Relaxed surfaces of CuPdN3CO12H (P21)

Miller indices refer to the conventional cell with roughly a = 5.3 Å, b = 8.0 Å, c = 11.1 Å, beta = 91.2°. A slab's termination, or an adsorbate's site, needn't be the most stable one. Unless it was free, the lattice is the bulk crystal's, which may come from another functional.

A (100) slab (4 C, 4 Cu, 4 H, 12 N, 48 O and 4 Pd atoms, net moment 4 μB), relaxed in r2SCAN+rVV10:
76
Lattice="8.0227 0 0 0 11.0664 0 0 0 23.698" pbc="T T F"
O 6.429 6.252 6.97
O 4.294 6.633 7.227
O 6.354 10.528 7.246
O 0.578 2.617 7.295
O 0.953 7.328 7.55
O 4.204 10.479 7.542
O 0.875 9.472 7.61
C 5.445 6.273 7.767
H 3.594 6.672 7.902
N 7.654 2.713 8.035
Pd 0.022 5.58 7.952
N 5.316 10.553 7.993
N 0.433 8.374 8.076
O 7.091 3.838 8.335
Cu 7.93 11.033 8.271
O 7.096 1.721 8.604
O 5.584 5.98 8.998
O 7.614 8.329 8.95
O 1.581 4.999 9.068
O 1.507 0.437 9.289
O 5.561 10.66 9.254
O 3.68 2.537 9.428
O 3.096 7.211 9.81
O 3.09 9.345 10.005
Pd 4.033 5.443 10.143
H 7.564 4.448 10.158
N 3.729 8.267 10.221
N 4.492 2.627 10.326
C 1.422 4.759 10.309
Cu 4.027 11.017 10.418
N 1.311 0.451 10.547
O 4.997 3.741 10.702
O 4.813 8.223 10.74
O 0.245 4.449 10.833
O 0.177 0.375 11.009
O 4.911 1.61 10.97
O 2.386 4.787 11.124
O 2.316 0.532 11.296
O 6.327 10.241 12.402
O 6.397 5.986 12.574
O 0.9 9.163 12.728
O 4.188 10.398 12.689
O 4.256 6.324 12.865
O 0.802 2.55 12.958
O 0.986 7.032 12.996
N 5.322 10.322 13.151
Cu 0.016 10.822 13.28
C 5.434 6.014 13.389
N 0.481 8.146 13.372
N 7.74 2.506 13.477
H 3.553 6.326 13.54
Pd 0.021 5.33 13.555
O 7.102 1.428 13.693
O 7.107 3.562 13.888
O 7.692 8.236 14.27
O 1.549 0.113 14.444
O 5.518 10.336 14.409
O 5.592 5.774 14.63
O 3.603 2.444 14.748
O 1.572 4.793 14.7
O 3.085 9.052 15.094
O 3.08 6.935 15.363
Cu 3.919 10.806 15.427
N 4.445 2.399 15.622
N 1.304 0.22 15.705
Pd 4.033 5.194 15.746
N 3.643 8.06 15.663
H 7.605 4.101 15.796
C 1.434 4.5 15.931
O 4.886 1.301 16.088
O 4.964 3.445 16.148
O 0.193 0.294 16.156
O 4.59 8.156 16.403
O 2.343 0.245 16.452
O 0.283 4.14 16.471
O 2.418 4.521 16.727

A (100) slab with H2O added as an adsorbate (4 C, 4 Cu, 6 H, 12 N, 49 O and 4 Pd atoms, net moment 4 μB), relaxed in r2SCAN+rVV10 with the first 45 atoms held:
79
Lattice="8.0227 0 0 0 11.0664 0 0 0 23.698" pbc="T T F"
O 6.429 6.252 5.72
O 0.578 2.617 6.045
O 4.294 6.633 5.977
O 6.354 10.528 5.996
O 0.953 7.328 6.3
O 4.204 10.479 6.292
O 0.875 9.472 6.36
C 5.445 6.273 6.517
Pd 0.022 5.58 6.702
H 3.594 6.672 6.652
N 5.316 10.553 6.743
N 7.654 2.713 6.785
N 0.433 8.374 6.826
Cu 7.93 11.033 7.021
O 7.091 3.838 7.085
O 7.096 1.721 7.354
O 5.584 5.98 7.748
O 7.614 8.329 7.7
O 1.581 4.999 7.818
O 1.507 0.437 8.039
O 5.561 10.66 8.004
O 3.68 2.537 8.178
O 3.096 7.211 8.56
O 3.09 9.345 8.755
H 7.564 4.448 8.908
Pd 4.033 5.443 8.893
N 3.729 8.267 8.971
N 4.492 2.627 9.076
C 1.422 4.759 9.059
Cu 4.027 11.017 9.168
N 1.311 0.451 9.297
O 4.997 3.741 9.452
O 4.813 8.223 9.49
O 0.245 4.449 9.583
O 4.911 1.61 9.72
O 0.177 0.375 9.759
O 2.386 4.787 9.874
O 2.316 0.532 10.046
O 6.327 10.241 11.152
O 6.397 5.986 11.324
O 4.188 10.398 11.439
O 0.9 9.163 11.478
O 4.256 6.324 11.615
O 0.802 2.55 11.708
O 0.986 7.032 11.746
N 5.324 10.317 11.898
Cu 0.025 10.838 12.006
C 5.436 6.02 12.142
N 0.484 8.144 12.125
N 7.707 2.517 12.166
Pd 0.022 5.319 12.274
H 3.544 6.294 12.279
O 7.092 1.421 12.414
O 7.039 3.56 12.464
O 7.7 8.238 13.027
O 1.557 0.093 13.218
O 5.521 10.319 13.159
O 1.641 4.816 13.351
O 5.602 5.795 13.384
O 3.732 2.371 13.457
O 3.096 9.026 13.871
O 3.092 6.909 14.144
Cu 3.943 10.776 14.191
N 4.518 2.351 14.38
N 3.655 8.031 14.44
N 1.33 0.222 14.464
C 1.483 4.353 14.524
Pd 4.056 5.154 14.484
O 0.321 3.853 14.837
O 0.214 0.317 14.928
O 4.924 1.259 14.903
O 5.008 3.406 14.912
O 2.365 0.251 15.215
O 4.601 8.133 15.183
O 2.432 4.362 15.376
H 0.232 3.403 15.735
H 7.771 1.549 16.523
H 6.602 2.527 16.518
O 7.522 2.442 16.799

A (100) slab with H2O added as an adsorbate (4 C, 4 Cu, 6 H, 12 N, 49 O and 4 Pd atoms, net moment 4 μB), relaxed in r2SCAN+rVV10 with the first 45 atoms held:
79
Lattice="8.0227 0 0 0 11.0664 0 0 0 23.698" pbc="T T F"
O 6.429 6.252 5.72
O 0.578 2.617 6.045
O 4.294 6.633 5.977
O 6.354 10.528 5.996
O 0.953 7.328 6.3
O 4.204 10.479 6.292
O 0.875 9.472 6.36
C 5.445 6.273 6.517
Pd 0.022 5.58 6.702
H 3.594 6.672 6.652
N 5.316 10.553 6.743
N 7.654 2.713 6.785
N 0.433 8.374 6.826
Cu 7.93 11.033 7.021
O 7.091 3.838 7.085
O 7.096 1.721 7.354
O 5.584 5.98 7.748
O 7.614 8.329 7.7
O 1.581 4.999 7.818
O 1.507 0.437 8.039
O 5.561 10.66 8.004
O 3.68 2.537 8.178
O 3.096 7.211 8.56
O 3.09 9.345 8.755
H 7.564 4.448 8.908
Pd 4.033 5.443 8.893
N 3.729 8.267 8.971
N 4.492 2.627 9.076
C 1.422 4.759 9.059
Cu 4.027 11.017 9.168
N 1.311 0.451 9.297
O 4.997 3.741 9.452
O 4.813 8.223 9.49
O 0.245 4.449 9.583
O 4.911 1.61 9.72
O 0.177 0.375 9.759
O 2.386 4.787 9.874
O 2.316 0.532 10.046
O 6.327 10.241 11.152
O 6.397 5.986 11.324
O 4.188 10.398 11.439
O 0.9 9.163 11.478
O 4.256 6.324 11.615
O 0.802 2.55 11.708
O 0.986 7.032 11.746
N 5.319 10.309 11.906
Cu 0.012 10.816 12.044
C 5.433 6.017 12.139
N 0.49 8.147 12.129
N 7.739 2.504 12.224
Pd 0.016 5.33 12.301
H 3.544 6.276 12.277
O 7.103 1.426 12.443
O 7.102 3.561 12.631
O 7.714 8.238 13.04
O 1.561 0.107 13.203
O 5.528 10.285 13.16
O 1.56 4.794 13.447
O 5.583 5.784 13.38
O 3.576 2.542 13.472
O 3.022 6.962 14.132
O 3.126 9.094 14.089
N 4.458 2.489 14.298
Cu 4.04 10.802 14.367
N 1.335 0.265 14.455
H 7.586 4.107 14.533
Pd 4.001 5.231 14.483
N 3.669 8.02 14.48
O 4.97 1.405 14.704
C 1.414 4.51 14.679
O 0.214 0.326 14.912
O 4.969 3.53 14.855
O 4.696 7.957 15.114
O 2.361 0.361 15.203
O 0.26 4.149 15.212
O 2.394 4.545 15.479
H 5.694 9.487 16.084
O 5.337 10.379 16.151
H 6.091 10.979 16.16

A (100) slab (4 C, 4 Cu, 4 H, 12 N, 48 O and 4 Pd atoms, net moment 4 μB), relaxed in r2SCAN+rVV10 with the first 45 atoms held:
76
Lattice="8.0227 0 0 0 11.0664 0 0 0 23.698" pbc="T T F"
O 6.429 6.252 5.72
O 0.578 2.617 6.045
O 4.294 6.633 5.977
O 6.354 10.528 5.996
O 0.953 7.328 6.3
O 4.204 10.479 6.292
O 0.875 9.472 6.36
C 5.445 6.273 6.517
Pd 0.022 5.58 6.702
H 3.594 6.672 6.652
N 5.316 10.553 6.743
N 7.654 2.713 6.785
N 0.433 8.374 6.826
Cu 7.93 11.033 7.021
O 7.091 3.838 7.085
O 7.096 1.721 7.354
O 5.584 5.98 7.748
O 7.614 8.329 7.7
O 1.581 4.999 7.818
O 1.507 0.437 8.039
O 5.561 10.66 8.004
O 3.68 2.537 8.178
O 3.096 7.211 8.56
O 3.09 9.345 8.755
H 7.564 4.448 8.908
Pd 4.033 5.443 8.893
N 3.729 8.267 8.971
N 4.492 2.627 9.076
C 1.422 4.759 9.059
Cu 4.027 11.017 9.168
N 1.311 0.451 9.297
O 4.997 3.741 9.452
O 4.813 8.223 9.49
O 0.245 4.449 9.583
O 4.911 1.61 9.72
O 0.177 0.375 9.759
O 2.386 4.787 9.874
O 2.316 0.532 10.046
O 6.327 10.241 11.152
O 6.397 5.986 11.324
O 4.188 10.398 11.439
O 0.9 9.163 11.478
O 4.256 6.324 11.615
O 0.802 2.55 11.708
O 0.986 7.032 11.746
N 5.324 10.318 11.899
Cu 0.021 10.84 12.01
C 5.437 6.033 12.143
N 0.483 8.146 12.124
N 7.71 2.517 12.173
Pd 0.015 5.318 12.286
H 3.552 6.337 12.289
O 7.08 1.428 12.391
O 7.053 3.564 12.509
O 7.696 8.237 13.024
O 1.552 0.104 13.2
O 5.519 10.323 13.159
O 3.687 2.445 13.447
O 1.61 4.801 13.399
O 5.61 5.827 13.387
O 3.089 9.053 13.882
O 3.1 6.934 14.144
Cu 3.933 10.817 14.169
N 4.505 2.403 14.344
N 1.328 0.315 14.445
N 3.653 8.062 14.447
Pd 4.075 5.192 14.493
C 1.51 4.359 14.573
O 4.924 1.304 14.831
O 0.231 0.495 14.905
O 5.016 3.447 14.879
O 0.369 3.794 14.952
O 2.376 0.327 15.185
O 4.597 8.163 15.192
O 2.459 4.409 15.416
H 0.461 3.481 15.863
